Relaxed structures: Pm-3m YZn(111) on Im-3m W(111)

3 cells of YZn(111) on 4 of W(111), with [11-2] along [10-1]; the film is strained by +2.7% and +2.7% in the plane and −1.4% along its normal. The learned potential PET-MAD placed the film on the substrate, for up to three pairs of terminations. DFT then relaxed up to 6 Å on each side of the interface, with the rest of the substrate held and the rest of the film rigid, and the same atoms of each slab alone.

The interface (52 W, 18 Y and 18 Zn atoms), relaxed in r2SCAN+rVV10:
88
Lattice="8.9346 0 0 -4.4673 7.7376 0 0 0 35.84" pbc="T T F"
W -2.229 3.865 6.751
W 2.238 3.865 6.751
W -4.463 7.734 6.751
W 0.005 7.734 6.751
W 2.24 1.286 7.481
W 6.708 1.286 7.481
W 0.007 5.154 7.481
W 4.474 5.154 7.481
W 0.004 2.573 8.269
W 4.471 2.573 8.269
W -2.229 6.442 8.269
W 2.238 6.442 8.269
W -2.23 3.867 9.239
W 2.238 3.867 9.239
W -4.463 7.735 9.239
W 0.004 7.735 9.239
W 2.237 1.288 10.154
W 6.704 1.288 10.154
W 0.003 5.157 10.154
W 4.47 5.157 10.154
W 0.002 2.579 11.064
W 4.469 2.579 11.064
W -2.232 6.447 11.064
W 2.235 6.447 11.064
W 0 0 11.987
W 4.467 0 11.987
W -2.234 3.869 11.987
W 2.234 3.869 11.987
W 2.234 1.286 12.905
W 6.702 1.289 12.939
W 0 5.158 12.903
W 4.471 5.159 12.905
W -0.012 2.57 13.82
W 4.479 2.573 13.819
W -2.233 6.448 13.805
W 2.236 6.462 13.818
W 2.234 3.869 14.667
W 4.476 0.001 14.752
W 8.929 0.005 14.752
W 6.702 3.861 14.754
W 2.24 1.277 15.584
W -0.002 5.158 15.585
W 4.481 5.164 15.585
W 6.703 1.288 15.694
W -0.023 2.554 16.63
W 4.495 2.565 16.621
W -2.237 6.453 16.563
W 2.231 6.479 16.628
W 2.236 3.866 17.102
W -2.193 3.927 17.413
W -0.062 7.729 17.416
W 4.497 7.678 17.43
Zn 2.126 1.383 18.22
Zn 4.435 5.014 18.222
Zn 0.155 5.194 18.229
Y 6.702 1.292 18.881
Y -2.237 6.449 19.566
Y 2.262 3.839 19.79
Zn 3.85 1.216 20.047
Zn -0.859 3.806 20.049
Zn 3.741 6.595 20.052
Y 0.684 1.243 21.166
Y 5.302 3.846 21.184
Y 0.753 6.536 21.161
Zn 6.714 1.298 22.186
Zn -2.219 6.469 22.401
Zn 2.25 3.89 22.51
Y 3.725 1.303 23.148
Y -0.725 3.887 23.149
Y 3.735 6.446 23.151
Zn 0.759 1.304 24.27
Zn 5.227 3.883 24.27
Zn 0.759 6.462 24.27
Y 6.713 1.302 25.289
Y 2.245 3.881 25.289
Y -2.222 6.46 25.289
Zn 3.739 1.305 26.261
Zn -0.728 3.884 26.261
Zn 3.739 6.463 26.261
Y 0.764 1.302 27.299
Y 5.232 3.881 27.299
Y 0.764 6.461 27.299
Zn 6.722 1.304 28.366
Zn 2.255 3.883 28.366
Zn -2.212 6.463 28.366
Y 3.743 1.303 29.154
Y -0.724 3.882 29.154
Y 3.743 6.461 29.154

The strained slab of Pm-3m YZn(111) alone (18 Y and 18 Zn atoms), relaxed in r2SCAN+rVV10:
36
Lattice="8.9346 0 0 -4.4673 7.7376 0 0 0 24" pbc="T T F"
Zn 0.747 1.292 6.689
Zn 5.214 3.872 6.689
Zn 0.747 6.451 6.689
Y 6.696 1.279 7.407
Y 2.229 3.858 7.407
Y -2.239 6.437 7.407
Zn 3.725 1.292 8.184
Zn -0.742 3.871 8.184
Zn 3.725 6.45 8.184
Y 0.742 1.283 9.428
Y 5.21 3.862 9.428
Y 0.742 6.441 9.428
Zn 6.701 1.287 10.403
Zn 2.234 3.866 10.403
Zn -2.233 6.445 10.403
Y 3.725 1.29 11.393
Y -0.742 3.869 11.393
Y 3.725 6.448 11.393
Zn 0.753 1.298 12.421
Zn 5.22 3.878 12.421
Zn 0.753 6.457 12.421
Y 6.706 1.296 13.44
Y 2.239 3.875 13.44
Y -2.229 6.454 13.44
Zn 3.733 1.299 14.412
Zn -0.734 3.878 14.412
Zn 3.733 6.458 14.412
Y 0.758 1.297 15.45
Y 5.225 3.876 15.45
Y 0.758 6.455 15.45
Zn 6.716 1.299 16.518
Zn 2.249 3.878 16.518
Zn -2.219 6.457 16.518
Y 3.737 1.297 17.305
Y -0.731 3.877 17.305
Y 3.737 6.456 17.305

The interface (52 W, 18 Y and 18 Zn atoms), relaxed in r2SCAN+rVV10:
88
Lattice="8.9346 0 0 -4.4673 7.7376 0 0 0 35.84" pbc="T T F"
W -2.229 3.865 6.598
W 2.238 3.865 6.598
W -4.463 7.734 6.598
W 0.005 7.734 6.598
W 2.24 1.286 7.329
W 6.708 1.286 7.329
W 0.007 5.154 7.329
W 4.474 5.154 7.329
W 0.004 2.573 8.116
W 4.471 2.573 8.116
W -2.229 6.442 8.116
W 2.238 6.442 8.116
W -2.23 3.867 9.086
W 2.238 3.867 9.086
W -4.463 7.735 9.086
W 0.004 7.735 9.086
W 2.237 1.288 10.002
W 6.704 1.288 10.002
W 0.003 5.157 10.002
W 4.47 5.157 10.002
W 0.002 2.579 10.912
W 4.469 2.579 10.912
W -2.232 6.447 10.912
W 2.235 6.447 10.912
W 0 0 11.835
W 4.467 0 11.835
W -2.234 3.869 11.835
W 2.234 3.869 11.835
W 4.472 5.155 12.737
W 2.236 1.288 12.768
W 6.703 1.286 12.763
W 0.004 5.158 12.765
W 2.236 6.445 13.65
W 0.005 2.576 13.656
W 4.466 2.574 13.656
W -2.231 6.451 13.657
W 0.008 0.001 14.561
W -2.222 3.861 14.575
W 2.235 3.862 14.564
W 0.002 7.735 14.59
W 4.475 5.153 15.4
W 2.244 1.29 15.537
W 6.711 1.275 15.468
W 0.009 5.155 15.468
W 0 2.578 16.401
W 4.491 2.59 16.412
W -2.233 6.422 16.416
W 2.253 6.434 16.444
W 2.271 3.869 17.147
W -4.42 7.71 17.13
W 4.407 0.039 17.223
W 6.703 3.853 17.223
Zn 4.516 5.128 18.081
Y 6.81 1.22 18.596
Y 0.035 5.124 18.589
Zn 0.502 2.325 19.115
Y 3.541 2.539 19.434
Y -2.717 7.229 19.499
Zn 0.208 7.681 19.933
Y 2.809 6.034 20.265
Y 6.631 3.839 20.588
Zn -0.405 1.003 21.327
Zn -0.527 6.069 21.629
Zn 3.976 3.898 21.907
Y 0.967 3.476 22.3
Y 5.527 0.983 22.518
Y -3.413 6.359 22.729
Zn 2.577 1.141 23.393
Zn 2.511 6.003 23.469
Zn -1.965 3.632 23.591
Y -0.441 1.007 24.605
Y 4.026 3.586 24.605
Y -0.441 6.165 24.605
Zn 5.519 1.008 25.604
Zn 1.052 3.588 25.604
Zn -3.415 6.167 25.604
Y 2.539 1.003 26.577
Y -1.929 3.582 26.577
Y 2.539 6.161 26.577
Zn -0.436 1.004 27.763
Zn 4.031 3.583 27.763
Zn -0.436 6.162 27.763
Y 5.519 1.004 28.613
Y 1.052 3.583 28.613
Y -3.415 6.163 28.613
Zn 2.542 1.006 29.313
Zn -1.926 3.586 29.313
Zn 2.542 6.165 29.313

The strained slab of Pm-3m YZn(111) alone (18 Y and 18 Zn atoms), relaxed in r2SCAN+rVV10:
36
Lattice="8.9346 0 0 -4.4673 7.7376 0 0 0 24" pbc="T T F"
Y -0.462 0.983 6.67
Y 4.01 3.563 6.67
Y -0.46 6.146 6.67
Zn 5.507 1.002 7.499
Zn 1.04 3.582 7.497
Zn -3.427 6.161 7.498
Y 2.514 0.976 8.582
Y -1.952 3.555 8.583
Y 2.514 6.13 8.581
Zn -0.463 0.972 9.601
Zn 4.004 3.553 9.602
Zn -0.462 6.135 9.602
Y 5.493 0.971 10.559
Y 1.023 3.55 10.56
Y -3.442 6.13 10.559
Zn 2.522 0.984 11.554
Zn -1.948 3.563 11.555
Zn 2.521 6.141 11.554
Y -0.457 0.984 12.601
Y 4.011 3.564 12.601
Y -0.457 6.143 12.601
Zn 5.504 0.986 13.6
Zn 1.037 3.565 13.6
Zn -3.43 6.145 13.6
Y 2.523 0.981 14.572
Y -1.944 3.56 14.572
Y 2.523 6.139 14.572
Zn -0.451 0.982 15.759
Zn 4.016 3.561 15.759
Zn -0.451 6.14 15.759
Y 5.504 0.982 16.609
Y 1.037 3.561 16.609
Y -3.43 6.14 16.609
Zn 2.526 0.984 17.309
Zn -1.941 3.563 17.309
Zn 2.526 6.143 17.309
